Relaxed structures from a DFT study of an adlayer of NH3 on Al/Co-terminated CoAl(110)

They can include metastable forms and reference structures, such as a clean host or a free molecule. Learned potentials proposed many of the starting structures, and made any amorphous part.

A slab (Al32Co32H3N), relaxed in rev-vdW-DF2 with the first 32 atoms held:
68
Lattice="9.8332 0 0 -3.2777 9.2708 0 0 0 22.5" pbc="T T F"
Al 0 0 6
Co 2.458 0 6
Al 4.917 0 6
Co 7.375 0 6
Co -0.819 2.318 6
Al 1.639 2.318 6
Co 4.097 2.318 6
Al 6.555 2.318 6
Al -1.639 4.635 6
Co 0.819 4.635 6
Al 3.278 4.635 6
Co 5.736 4.635 6
Co -2.458 6.953 6
Al 0 6.953 6
Co 2.458 6.953 6
Al 4.917 6.953 6
Co 0.819 1.159 8.007
Al 3.278 1.159 8.007
Co 5.736 1.159 8.007
Al 8.194 1.159 8.007
Al 0 3.477 8.007
Co 2.458 3.477 8.007
Al 4.917 3.477 8.007
Co 7.375 3.477 8.007
Co -0.819 5.794 8.007
Al 1.639 5.794 8.007
Co 4.097 5.794 8.007
Al 6.555 5.794 8.007
Al -1.639 8.112 8.007
Co 0.819 8.112 8.007
Al 3.278 8.112 8.007
Co 5.736 8.112 8.007
Co 2.459 0.005 9.991
Al 4.916 0 10.016
Co -0.814 2.32 9.989
Al 1.643 2.323 10.016
Co 4.101 2.315 9.995
Al 6.556 2.318 10.016
Al -1.639 4.635 10.016
Co 0.816 4.638 9.995
Al 3.273 4.629 10.014
Co 5.732 4.633 9.99
Co 2.457 6.948 9.989
Al 0 6.954 10.016
Co 7.355 6.967 10.006
Co 4.116 9.258 10.004
Al 4.917 6.954 10.054
Al 6.554 9.27 10.054
Co 0.846 1.193 11.945
Co 5.747 1.153 11.937
Co 2.46 3.476 11.947
Co 7.376 3.476 11.944
Co -0.825 5.8 11.936
Co 4.073 5.757 11.942
Co 0.818 8.111 11.944
Al 3.294 1.165 12.147
Al 8.197 1.189 12.069
Al 0.002 3.493 12.145
Al 4.917 3.46 12.148
Al 1.626 5.787 12.147
Al 6.558 5.764 12.075
Al -1.613 8.121 12.073
Al 3.248 8.101 12.071
Co 5.733 8.108 12.128
N 5.679 8.107 14.19
H 5.379 7.19 14.537
H 6.597 8.315 14.594
H 5.023 8.801 14.564

A slab (Al32Co32H6N2), relaxed in rev-vdW-DF2 with the first 32 atoms held:
72
Lattice="9.8332 0 0 -3.2777 9.2708 0 0 0 22.5" pbc="T T F"
Al 0 0 6
Co 2.458 0 6
Al 4.917 0 6
Co 7.375 0 6
Co -0.819 2.318 6
Al 1.639 2.318 6
Co 4.097 2.318 6
Al 6.555 2.318 6
Al -1.639 4.635 6
Co 0.819 4.635 6
Al 3.278 4.635 6
Co 5.736 4.635 6
Co -2.458 6.953 6
Al 0 6.953 6
Co 2.458 6.953 6
Al 4.917 6.953 6
Co 0.819 1.159 8.007
Al 3.278 1.159 8.007
Co 5.736 1.159 8.007
Al 8.194 1.159 8.007
Al 0 3.477 8.007
Co 2.458 3.477 8.007
Al 4.917 3.477 8.007
Co 7.375 3.477 8.007
Co -0.819 5.794 8.007
Al 1.639 5.794 8.007
Co 4.097 5.794 8.007
Al 6.555 5.794 8.007
Al -1.639 8.112 8.007
Co 0.819 8.112 8.007
Al 3.278 8.112 8.007
Co 5.736 8.112 8.007
Co 2.458 0 9.977
Al 4.918 0 10.049
Co 7.375 0 10.021
Al 9.831 0 10.049
Co -0.815 2.325 9.986
Al 1.641 2.324 10.012
Co 4.118 2.303 9.996
Al 6.556 2.316 10.049
Al -1.634 4.64 10.012
Co 0.819 4.635 9.997
Al 3.272 4.631 10.012
Co 5.736 4.636 9.977
Al -0.002 6.947 10.012
Co 2.453 6.946 9.986
Al 4.916 6.955 10.049
Co 7.354 6.968 9.996
Co 0.84 1.194 11.946
Co 2.468 3.47 11.944
Co 7.401 3.507 11.947
Co -0.829 5.801 11.943
Co 4.071 5.764 11.947
Co 0.799 8.077 11.946
Al 8.222 1.198 12.039
Al 3.25 8.072 12.039
Co 5.749 1.149 12.112
Al 3.26 1.155 12.058
Al 4.915 3.494 12.058
Al 6.557 5.776 12.059
Al -1.621 8.116 12.058
Co 5.723 8.122 12.112
Al 0.015 3.497 12.163
Al 1.624 5.773 12.163
N 5.619 1.233 14.174
N 5.855 8.039 14.174
H 4.839 1.817 14.501
H 6.632 7.453 14.501
H 5.472 0.293 14.555
H 6.477 1.63 14.568
H 4.995 7.646 14.569
H 6.005 8.979 14.554

A slab (Al32Co32H6N2), relaxed in rev-vdW-DF2 with the first 32 atoms held:
72
Lattice="9.8332 0 0 -3.2777 9.2708 0 0 0 22.5" pbc="T T F"
Al 0 0 6
Co 2.458 0 6
Al 4.917 0 6
Co 7.375 0 6
Co -0.819 2.318 6
Al 1.639 2.318 6
Co 4.097 2.318 6
Al 6.555 2.318 6
Al -1.639 4.635 6
Co 0.819 4.635 6
Al 3.278 4.635 6
Co 5.736 4.635 6
Co -2.458 6.953 6
Al 0 6.953 6
Co 2.458 6.953 6
Al 4.917 6.953 6
Co 0.819 1.159 8.007
Al 3.278 1.159 8.007
Co 5.736 1.159 8.007
Al 8.194 1.159 8.007
Al 0 3.477 8.007
Co 2.458 3.477 8.007
Al 4.917 3.477 8.007
Co 7.375 3.477 8.007
Co -0.819 5.794 8.007
Al 1.639 5.794 8.007
Co 4.097 5.794 8.007
Al 6.555 5.794 8.007
Al -1.639 8.112 8.007
Co 0.819 8.112 8.007
Al 3.278 8.112 8.007
Co 5.736 8.112 8.007
Co 2.456 0.003 9.983
Al 4.916 0 10.014
Co -0.817 2.315 9.982
Al 1.641 2.323 10.046
Co 4.08 2.33 10.004
Al 6.556 2.318 10.013
Al -1.64 4.635 10.014
Co 0.834 4.625 10.003
Al 3.273 4.631 10.045
Co 5.733 4.637 9.983
Al 0.001 6.954 10.013
Co 2.462 6.952 9.983
Al 4.92 6.957 10.046
Co 7.36 6.964 10.004
Co 4.114 9.259 10.004
Al 6.552 9.265 10.045
Co 0.819 1.158 11.947
Co 5.737 1.16 11.934
Co -0.818 5.796 11.937
Co 4.096 5.793 11.946
Co 7.373 3.474 11.951
Co 0.819 8.112 11.951
Al 3.294 1.135 12.074
Al 8.181 1.181 12.073
Al -0.032 3.482 12.071
Co 2.455 3.474 12.117
Al 4.942 3.472 12.075
Al 1.627 5.821 12.072
Al 6.571 5.766 12.072
Al -1.61 8.11 12.072
Al 3.25 8.119 12.074
Co 5.735 8.108 12.118
N 2.402 3.476 14.179
N 5.745 8.058 14.18
H 2.163 2.541 14.525
H 1.703 4.13 14.547
H 4.978 7.467 14.515
H 3.311 3.744 14.571
H 6.619 7.673 14.552
H 5.628 8.996 14.576

A slab (Al32Co32H6N2), relaxed in rev-vdW-DF2 with the first 32 atoms held:
72
Lattice="9.8332 0 0 -3.2777 9.2708 0 0 0 22.5" pbc="T T F"
Al 0 0 6
Co 2.458 0 6
Al 4.917 0 6
Co 7.375 0 6
Co -0.819 2.318 6
Al 1.639 2.318 6
Co 4.097 2.318 6
Al 6.555 2.318 6
Al -1.639 4.635 6
Co 0.819 4.635 6
Al 3.278 4.635 6
Co 5.736 4.635 6
Co -2.458 6.953 6
Al 0 6.953 6
Co 2.458 6.953 6
Al 4.917 6.953 6
Co 0.819 1.159 8.007
Al 3.278 1.159 8.007
Co 5.736 1.159 8.007
Al 8.194 1.159 8.007
Al 0 3.477 8.007
Co 2.458 3.477 8.007
Al 4.917 3.477 8.007
Co 7.375 3.477 8.007
Co -0.819 5.794 8.007
Al 1.639 5.794 8.007
Co 4.097 5.794 8.007
Al 6.555 5.794 8.007
Al -1.639 8.112 8.007
Co 0.819 8.112 8.007
Al 3.278 8.112 8.007
Co 5.736 8.112 8.007
Al 0 0.001 10.048
Co 2.445 0.014 9.995
Al 4.921 0.005 10.015
Co -0.804 2.302 9.997
Al 1.64 2.317 10.046
Co 4.096 2.326 9.986
Al 6.553 2.311 10.013
Al 3.28 4.642 10.013
Co 5.736 4.627 9.986
Al 8.193 4.636 10.045
Co 0.804 4.651 9.997
Co -2.445 6.939 9.995
Al 4.912 6.948 10.014
Al 0 6.952 10.048
Co 2.456 6.961 9.99
Co 4.099 9.264 9.99
Co 7.36 3.439 11.938
Co 2.472 3.515 11.94
Co 0.832 8.149 11.944
Co 5.723 8.076 11.944
Co 5.739 1.16 11.952
Al 0 3.476 12.021
Co 4.093 5.794 11.952
Al -1.639 8.111 12.019
Al 8.169 1.138 12.081
Co 0.824 1.162 12.112
Al 3.311 1.183 12.07
Co -0.826 5.788 12.112
Al 1.663 5.816 12.08
Al 6.521 5.772 12.071
Al 4.917 3.477 12.152
Al 3.278 8.113 12.154
N 0.891 1.153 14.178
N -0.899 5.774 14.178
H 1.658 0.572 14.532
H 1.044 2.103 14.531
H -1.167 4.841 14.508
H -1.594 6.436 14.539
H 0.017 0.789 14.573
H 0.007 6.023 14.588

A slab (Al32Co32H6N2), relaxed in rev-vdW-DF2 with the first 32 atoms held:
72
Lattice="9.8332 0 0 -3.2777 9.2708 0 0 0 22.5" pbc="T T F"
Al 0 0 6
Co 2.458 0 6
Al 4.917 0 6
Co 7.375 0 6
Co -0.819 2.318 6
Al 1.639 2.318 6
Co 4.097 2.318 6
Al 6.555 2.318 6
Al -1.639 4.635 6
Co 0.819 4.635 6
Al 3.278 4.635 6
Co 5.736 4.635 6
Co -2.458 6.953 6
Al 0 6.953 6
Co 2.458 6.953 6
Al 4.917 6.953 6
Co 0.819 1.159 8.007
Al 3.278 1.159 8.007
Co 5.736 1.159 8.007
Al 8.194 1.159 8.007
Al 0 3.477 8.007
Co 2.458 3.477 8.007
Al 4.917 3.477 8.007
Co 7.375 3.477 8.007
Co -0.819 5.794 8.007
Al 1.639 5.794 8.007
Co 4.097 5.794 8.007
Al 6.555 5.794 8.007
Al -1.639 8.112 8.007
Co 0.819 8.112 8.007
Al 3.278 8.112 8.007
Co 5.736 8.112 8.007
Co 2.458 0 9.977
Al 4.918 0 10.049
Co 7.375 0 10.021
Al 9.831 0 10.049
Co -0.814 2.325 9.986
Al 1.641 2.324 10.012
Co 4.118 2.303 9.996
Al 6.556 2.316 10.049
Al -1.634 4.64 10.012
Co 0.819 4.636 9.997
Al 3.272 4.631 10.012
Co 5.736 4.636 9.977
Al -0.002 6.947 10.012
Co 2.453 6.946 9.986
Al 4.916 6.955 10.049
Co 7.354 6.968 9.996
Co 0.84 1.194 11.947
Co 2.467 3.47 11.943
Co 7.401 3.507 11.946
Co -0.829 5.801 11.944
Co 4.071 5.764 11.946
Co 0.799 8.078 11.947
Al 8.223 1.198 12.039
Al 3.249 8.073 12.039
Al 3.26 1.155 12.059
Co 5.75 1.151 12.112
Al 4.914 3.496 12.058
Al 6.558 5.776 12.058
Al -1.621 8.116 12.059
Co 5.722 8.121 12.112
Al 0.015 3.497 12.163
Al 1.624 5.774 12.163
N 5.63 1.252 14.174
N 5.846 8.026 14.174
H 6.463 1.719 14.55
H 4.814 1.783 14.5
H 6.653 7.481 14.501
H 5.558 0.312 14.574
H 5.006 7.58 14.556
H 5.939 8.968 14.568

A slab (Al32Co32H9N3), relaxed in rev-vdW-DF2 with the first 32 atoms held:
76
Lattice="9.8332 0 0 -3.2777 9.2708 0 0 0 22.5" pbc="T T F"
Al 0 0 6
Co 2.458 0 6
Al 4.917 0 6
Co 7.375 0 6
Co -0.819 2.318 6
Al 1.639 2.318 6
Co 4.097 2.318 6
Al 6.555 2.318 6
Al -1.639 4.635 6
Co 0.819 4.635 6
Al 3.278 4.635 6
Co 5.736 4.635 6
Co -2.458 6.953 6
Al 0 6.953 6
Co 2.458 6.953 6
Al 4.917 6.953 6
Co 0.819 1.159 8.007
Al 3.278 1.159 8.007
Co 5.736 1.159 8.007
Al 8.194 1.159 8.007
Al 0 3.477 8.007
Co 2.458 3.477 8.007
Al 4.917 3.477 8.007
Co 7.375 3.477 8.007
Co -0.819 5.794 8.007
Al 1.639 5.794 8.007
Co 4.097 5.794 8.007
Al 6.555 5.794 8.007
Al -1.639 8.112 8.007
Co 0.819 8.112 8.007
Al 3.278 8.112 8.007
Co 5.736 8.112 8.007
Co 2.461 0.002 9.975
Al 4.918 0.005 10.041
Co 7.375 0 10.013
Co -0.819 2.321 9.974
Al 1.641 2.321 10.009
Co 4.112 2.307 10.001
Al 6.551 2.314 10.041
Al -1.635 4.639 10.041
Co 0.804 4.646 10
Al 3.276 4.633 10.01
Co 5.734 4.632 9.974
Al -0.002 6.948 10.041
Co -2.457 6.952 10.014
Co 2.456 6.951 9.974
Al 4.918 6.955 10.044
Al 6.554 9.269 10.044
Co 2.457 3.477 11.942
Co 0.836 1.185 11.953
Al 8.217 1.187 12.028
Co 7.374 3.477 11.951
Co 4.079 5.771 11.954
Al 6.529 5.766 12.027
Al -1.62 8.146 12.03
Co 0.82 8.113 11.951
Al 3.259 8.08 12.026
Al 3.255 1.166 12.068
Co 5.746 1.151 12.107
Al 0.012 3.458 12.067
Al 4.902 3.495 12.067
Co -0.834 5.804 12.107
Al 1.659 5.788 12.065
Co 5.737 8.114 12.102
N 5.629 1.237 14.172
N -0.7 5.709 14.173
N 5.767 8.135 14.179
H 4.836 1.8 14.503
H 0.106 5.16 14.496
H 6.178 9.018 14.502
H 5.512 0.291 14.551
H 6.484 1.658 14.55
H -1.543 5.266 14.552
H -0.6 6.654 14.557
H 6.32 7.365 14.567
H 4.823 8.039 14.568

A slab (Al32Co32H9N3), relaxed in rev-vdW-DF2 with the first 32 atoms held:
76
Lattice="9.8332 0 0 -3.2777 9.2708 0 0 0 22.5" pbc="T T F"
Al 0 0 6
Co 2.458 0 6
Al 4.917 0 6
Co 7.375 0 6
Co -0.819 2.318 6
Al 1.639 2.318 6
Co 4.097 2.318 6
Al 6.555 2.318 6
Al -1.639 4.635 6
Co 0.819 4.635 6
Al 3.278 4.635 6
Co 5.736 4.635 6
Co -2.458 6.953 6
Al 0 6.953 6
Co 2.458 6.953 6
Al 4.917 6.953 6
Co 0.819 1.159 8.007
Al 3.278 1.159 8.007
Co 5.736 1.159 8.007
Al 8.194 1.159 8.007
Al 0 3.477 8.007
Co 2.458 3.477 8.007
Al 4.917 3.477 8.007
Co 7.375 3.477 8.007
Co -0.819 5.794 8.007
Al 1.639 5.794 8.007
Co 4.097 5.794 8.007
Al 6.555 5.794 8.007
Al -1.639 8.112 8.007
Co 0.819 8.112 8.007
Al 3.278 8.112 8.007
Co 5.736 8.112 8.007
Al 0.002 0.006 10.013
Al 4.919 0.004 10.04
Co 7.362 0.014 9.999
Al 1.634 2.313 10.013
Co 4.107 2.304 9.994
Al 6.554 2.314 10.042
Co 9.009 2.321 9.984
Al -1.635 4.638 10.042
Co 0.803 4.643 9.999
Al 3.278 4.635 10.039
Co 5.723 4.645 9.987
Co -2.442 6.948 9.994
Al -0.002 6.95 10.04
Co 2.474 6.942 9.99
Al 4.917 6.953 10.039
Co -0.815 9.267 9.98
Co 2.443 3.451 11.942
Co 0.828 8.106 11.945
Co 5.754 8.134 11.941
Co 0.817 1.16 11.958
Al 4.908 3.473 12.02
Co 7.368 3.482 11.95
Al 1.643 5.784 12.03
Al 6.559 5.802 12.021
Al 3.287 8.114 12.03
Al 3.247 1.151 12.073
Co 5.734 1.156 12.105
Al 8.22 1.163 12.085
Al 0.003 3.451 12.084
Co -0.815 5.799 12.105
Co 4.1 5.795 12.096
Al -1.644 8.144 12.073
N 5.679 1.185 14.172
N 4.163 5.77 14.168
N -0.838 5.863 14.171
H 5.613 0.229 14.537
H 6.524 1.63 14.544
H 4.867 1.706 14.523
H 4.912 5.157 14.51
H -1.681 6.326 14.53
H -0.027 6.396 14.504
H 4.345 6.715 14.524
H -0.806 4.919 14.569
H 3.278 5.425 14.554

A slab (Al32Co32H9N3), relaxed in rev-vdW-DF2 with the first 32 atoms held:
76
Lattice="9.8332 0 0 -3.2777 9.2708 0 0 0 22.5" pbc="T T F"
Al 0 0 6
Co 2.458 0 6
Al 4.917 0 6
Co 7.375 0 6
Co -0.819 2.318 6
Al 1.639 2.318 6
Co 4.097 2.318 6
Al 6.555 2.318 6
Al -1.639 4.635 6
Co 0.819 4.635 6
Al 3.278 4.635 6
Co 5.736 4.635 6
Co -2.458 6.953 6
Al 0 6.953 6
Co 2.458 6.953 6
Al 4.917 6.953 6
Co 0.819 1.159 8.007
Al 3.278 1.159 8.007
Co 5.736 1.159 8.007
Al 8.194 1.159 8.007
Al 0 3.477 8.007
Co 2.458 3.477 8.007
Al 4.917 3.477 8.007
Co 7.375 3.477 8.007
Co -0.819 5.794 8.007
Al 1.639 5.794 8.007
Co 4.097 5.794 8.007
Al 6.555 5.794 8.007
Al -1.639 8.112 8.007
Co 0.819 8.112 8.007
Al 3.278 8.112 8.007
Co 5.736 8.112 8.007
Al 0.002 0.005 10.041
Co 2.457 0.001 10.014
Co 7.378 0.001 9.974
Co -0.804 2.307 10
Al 1.635 2.314 10.041
Co 4.098 2.321 9.975
Al 6.558 2.321 10.009
Co 0.818 4.633 9.974
Al 3.282 4.639 10.041
Co 5.721 4.646 10
Al 8.193 4.633 10.01
Al 4.915 6.948 10.041
Al 0.001 6.955 10.044
Co 2.459 6.953 10.013
Co 7.372 6.951 9.974
Al 1.637 9.269 10.044
Co 7.375 3.475 11.942
Al 3.303 1.188 12.03
Co 5.755 1.184 11.953
Co 2.459 3.477 11.951
Co -0.835 5.77 11.954
Al 1.615 5.767 12.026
Al -1.658 8.078 12.027
Al 3.296 8.143 12.029
Co 5.736 8.111 11.951
Co 0.833 1.149 12.108
Al 8.173 1.164 12.067
Al -0.013 3.495 12.065
Al 4.93 3.458 12.069
Co 4.086 5.802 12.106
Al 6.577 5.787 12.067
Co 0.82 8.114 12.102
N 0.696 1.246 14.173
N 4.204 5.717 14.172
N 0.826 8.147 14.178
H -0.083 1.833 14.495
H 5.015 5.181 14.503
H 3.363 5.264 14.545
H 1.528 8.822 14.504
H 0.546 0.304 14.551
H 1.558 1.643 14.56
H 4.285 6.665 14.555
H 1.039 7.223 14.567
H -0.082 8.423 14.565

A slab (Al32Co32H9N3), relaxed in rev-vdW-DF2 with the first 32 atoms held:
76
Lattice="9.8332 0 0 -3.2777 9.2708 0 0 0 22.5" pbc="T T F"
Al 0 0 6
Co 2.458 0 6
Al 4.917 0 6
Co 7.375 0 6
Co -0.819 2.318 6
Al 1.639 2.318 6
Co 4.097 2.318 6
Al 6.555 2.318 6
Al -1.639 4.635 6
Co 0.819 4.635 6
Al 3.278 4.635 6
Co 5.736 4.635 6
Co -2.458 6.953 6
Al 0 6.953 6
Co 2.458 6.953 6
Al 4.917 6.953 6
Co 0.819 1.159 8.007
Al 3.278 1.159 8.007
Co 5.736 1.159 8.007
Al 8.194 1.159 8.007
Al 0 3.477 8.007
Co 2.458 3.477 8.007
Al 4.917 3.477 8.007
Co 7.375 3.477 8.007
Co -0.819 5.794 8.007
Al 1.639 5.794 8.007
Co 4.097 5.794 8.007
Al 6.555 5.794 8.007
Al -1.639 8.112 8.007
Co 0.819 8.112 8.007
Al 3.278 8.112 8.007
Co 5.736 8.112 8.007
Al 0.002 0.003 10.01
Co 7.376 0.003 9.974
Al 1.637 2.315 10.009
Co 4.096 2.314 9.975
Al 6.56 2.321 10.041
Co 8.999 2.329 10
Co 0.817 4.634 9.974
Al 3.279 4.637 10.044
Co 5.737 4.634 10.014
Al 8.193 4.63 10.041
Co -2.456 6.955 9.974
Al 0.002 6.958 10.041
Co 2.458 6.953 10.013
Al 4.915 6.951 10.044
Co -0.804 9.26 10.001
Al 1.634 9.268 10.041
Co 0.819 1.16 11.942
Co 5.736 1.158 11.951
Al 4.891 3.447 12.03
Co 2.439 3.451 11.953
Co -0.82 5.795 11.951
Al 1.621 5.763 12.028
Al 6.574 5.828 12.028
Al 3.302 8.139 12.026
Co 5.752 8.136 11.954
Al 8.207 1.141 12.065
Al 3.264 1.177 12.069
Al 0.022 3.471 12.067
Co 7.361 3.486 12.108
Co 4.096 5.792 12.102
Al -1.66 8.119 12.067
Co 0.831 8.104 12.106
N 7.499 3.39 14.173
N 4.088 5.757 14.178
N 0.713 8.189 14.172
H 8.277 2.801 14.495
H 3.396 5.072 14.502
H 1.552 8.646 14.545
H -0.1 8.721 14.504
H 6.636 2.994 14.56
H 7.65 4.331 14.55
H 5 5.496 14.566
H 3.86 6.678 14.569
H 0.637 7.241 14.556

A slab (Al32Co32H12N4), relaxed in rev-vdW-DF2 with the first 32 atoms held:
80
Lattice="9.8332 0 0 -3.2777 9.2708 0 0 0 22.5" pbc="T T F"
Al 0 0 6
Co 2.458 0 6
Al 4.917 0 6
Co 7.375 0 6
Co -0.819 2.318 6
Al 1.639 2.318 6
Co 4.097 2.318 6
Al 6.555 2.318 6
Al -1.639 4.635 6
Co 0.819 4.635 6
Al 3.278 4.635 6
Co 5.736 4.635 6
Co -2.458 6.953 6
Al 0 6.953 6
Co 2.458 6.953 6
Al 4.917 6.953 6
Co 0.819 1.159 8.007
Al 3.278 1.159 8.007
Co 5.736 1.159 8.007
Al 8.194 1.159 8.007
Al 0 3.477 8.007
Co 2.458 3.477 8.007
Al 4.917 3.477 8.007
Co 7.375 3.477 8.007
Co -0.819 5.794 8.007
Al 1.639 5.794 8.007
Co 4.097 5.794 8.007
Al 6.555 5.794 8.007
Al -1.639 8.112 8.007
Co 0.819 8.112 8.007
Al 3.278 8.112 8.007
Co 5.736 8.112 8.007
Al 0.003 0.002 10.035
Co 2.445 0.009 9.993
Al 4.918 0.003 10.036
Co 7.363 0.008 9.988
Co -0.808 2.31 9.988
Al 1.638 2.314 10.036
Co 4.111 2.308 9.993
Al 6.553 2.316 10.036
Al -1.638 4.639 10.036
Co 0.808 4.643 9.988
Al 3.28 4.638 10.035
Co 5.723 4.645 9.993
Co -2.445 6.944 9.993
Co 2.47 6.945 9.988
Al 4.915 6.949 10.036
Al -0.003 6.951 10.036
Co 2.457 3.477 11.948
Co 7.377 3.476 11.948
Co 0.821 8.111 11.948
Co 5.734 8.112 11.948
Al 3.278 1.159 12.038
Al 8.194 1.159 12.023
Al 0 3.476 12.024
Al 4.916 3.476 12.037
Al 1.639 5.794 12.023
Al 6.556 5.794 12.038
Al -1.639 8.112 12.037
Al 3.277 8.112 12.024
Co 0.82 1.158 12.094
Co 5.736 1.16 12.095
Co -0.819 5.795 12.094
Co 4.097 5.793 12.094
N 5.797 1.131 14.166
N 0.762 1.192 14.166
N -0.758 5.766 14.166
N 4.04 5.828 14.166
H 0.651 0.24 14.531
H 6.564 0.54 14.51
H 4.92 0.757 14.543
H 1.627 1.603 14.536
H -0.026 1.755 14.509
H 5.947 2.081 14.524
H 3.929 4.875 14.531
H 0.009 5.176 14.51
H -1.635 5.392 14.543
H 4.904 6.238 14.536
H 3.252 6.39 14.51
H -0.609 6.716 14.524

A slab (Al32Co32H12N4), relaxed in rev-vdW-DF2 with the first 32 atoms held:
80
Lattice="9.8332 0 0 -3.2777 9.2708 0 0 0 22.5" pbc="T T F"
Al 0 0 6
Co 2.458 0 6
Al 4.917 0 6
Co 7.375 0 6
Co -0.819 2.318 6
Al 1.639 2.318 6
Co 4.097 2.318 6
Al 6.555 2.318 6
Al -1.639 4.635 6
Co 0.819 4.635 6
Al 3.278 4.635 6
Co 5.736 4.635 6
Co -2.458 6.953 6
Al 0 6.953 6
Co 2.458 6.953 6
Al 4.917 6.953 6
Co 0.819 1.159 8.007
Al 3.278 1.159 8.007
Co 5.736 1.159 8.007
Al 8.194 1.159 8.007
Al 0 3.477 8.007
Co 2.458 3.477 8.007
Al 4.917 3.477 8.007
Co 7.375 3.477 8.007
Co -0.819 5.794 8.007
Al 1.639 5.794 8.007
Co 4.097 5.794 8.007
Al 6.555 5.794 8.007
Al -1.639 8.112 8.007
Co 0.819 8.112 8.007
Al 3.278 8.112 8.007
Co 5.736 8.112 8.007
Al -0.001 0.006 10.039
Co 7.378 0.005 10.011
Co -0.81 2.331 9.982
Al 1.641 2.317 10.001
Co 4.115 2.3 9.981
Al 6.562 2.319 10.039
Co 0.81 4.622 9.982
Al 3.271 4.635 10.039
Al 8.192 4.637 10.001
Co 5.718 4.653 9.981
Al 0.001 6.947 10.039
Co 2.455 6.948 10.011
Co 7.352 6.964 9.981
Co -0.797 9.26 9.981
Al 4.912 6.956 10.075
Al 1.643 9.268 10.075
Co 0.859 1.191 11.943
Co 2.441 3.429 11.943
Co 7.392 3.524 11.943
Co -0.859 5.762 11.943
Al 3.27 1.164 12.044
Al 8.238 1.22 12.025
Al 4.917 3.477 11.977
Al 1.595 5.733 12.025
Al 6.563 5.789 12.044
Al -1.639 8.112 11.976
Al 3.278 8.112 12.012
Co 5.776 1.173 12.103
Co 4.058 5.78 12.103
Co 0.819 8.07 12.103
Co 5.736 8.154 12.103
Al 0 3.477 12.194
N 5.777 1.43 14.172
N 4.056 5.523 14.172
N 0.574 7.986 14.172
N 5.981 8.238 14.172
H 6.425 2.209 14.35
H 6.496 9.111 14.35
H 3.408 4.744 14.35
H 0.059 7.113 14.35
H 4.857 1.699 14.547
H 4.976 5.255 14.547
H 6.546 7.462 14.543
H 0.009 8.762 14.543
H 6.113 0.617 14.7
H 3.72 6.337 14.7
H 1.452 7.946 14.702
H 5.104 8.278 14.703

A slab (Al32Co32H12N4), relaxed in rev-vdW-DF2 with the first 32 atoms held:
80
Lattice="9.8332 0 0 -3.2777 9.2708 0 0 0 22.5" pbc="T T F"
Al 0 0 6
Co 2.458 0 6
Al 4.917 0 6
Co 7.375 0 6
Co -0.819 2.318 6
Al 1.639 2.318 6
Co 4.097 2.318 6
Al 6.555 2.318 6
Al -1.639 4.635 6
Co 0.819 4.635 6
Al 3.278 4.635 6
Co 5.736 4.635 6
Co -2.458 6.953 6
Al 0 6.953 6
Co 2.458 6.953 6
Al 4.917 6.953 6
Co 0.819 1.159 8.007
Al 3.278 1.159 8.007
Co 5.736 1.159 8.007
Al 8.194 1.159 8.007
Al 0 3.477 8.007
Co 2.458 3.477 8.007
Al 4.917 3.477 8.007
Co 7.375 3.477 8.007
Co -0.819 5.794 8.007
Al 1.639 5.794 8.007
Co 4.097 5.794 8.007
Al 6.555 5.794 8.007
Al -1.639 8.112 8.007
Co 0.819 8.112 8.007
Al 3.278 8.112 8.007
Co 5.736 8.112 8.007
Al 0.002 0.004 10.038
Co 2.459 -0.001 10.009
Co 7.374 0.001 9.967
Co -0.818 2.317 10.009
Al 1.636 2.314 10.038
Co 4.096 2.318 9.967
Al 6.558 2.322 10.038
Co 0.818 4.636 9.967
Al 3.28 4.64 10.038
Co 5.737 4.635 10.009
Al 8.191 4.632 10.038
Al 4.913 6.949 10.038
Co -2.459 6.954 9.967
Al 0.002 6.957 10.038
Co 2.459 6.952 10.009
Al 1.636 9.267 10.038
Al 8.173 1.134 12.024
Al 3.294 1.187 12.024
Co 5.732 1.162 11.957
Al 0.015 3.505 12.024
Co 2.454 3.479 11.957
Al 4.894 3.453 12.024
Co -0.823 5.798 11.957
Al 1.617 5.77 12.024
Al 6.571 5.822 12.024
Al -1.661 8.088 12.024
Al 3.293 8.141 12.024
Co 5.732 8.115 11.957
Co 0.816 1.162 12.098
Co 7.37 3.479 12.098
Co 4.093 5.798 12.098
Co 0.815 8.114 12.098
N 0.851 1.136 14.179
N 7.408 3.455 14.179
N 4.128 5.772 14.179
N 0.852 8.091 14.179
H 0.01 0.665 14.534
H 0.899 2.095 14.544
H 6.516 3.101 14.545
H 7.582 4.403 14.534
H 3.284 5.307 14.535
H 4.182 6.73 14.544
H -0.038 7.733 14.544
H 1.022 9.04 14.534
H 1.662 0.635 14.56
H 8.143 2.849 14.559
H 4.935 5.265 14.56
H 1.59 7.488 14.56
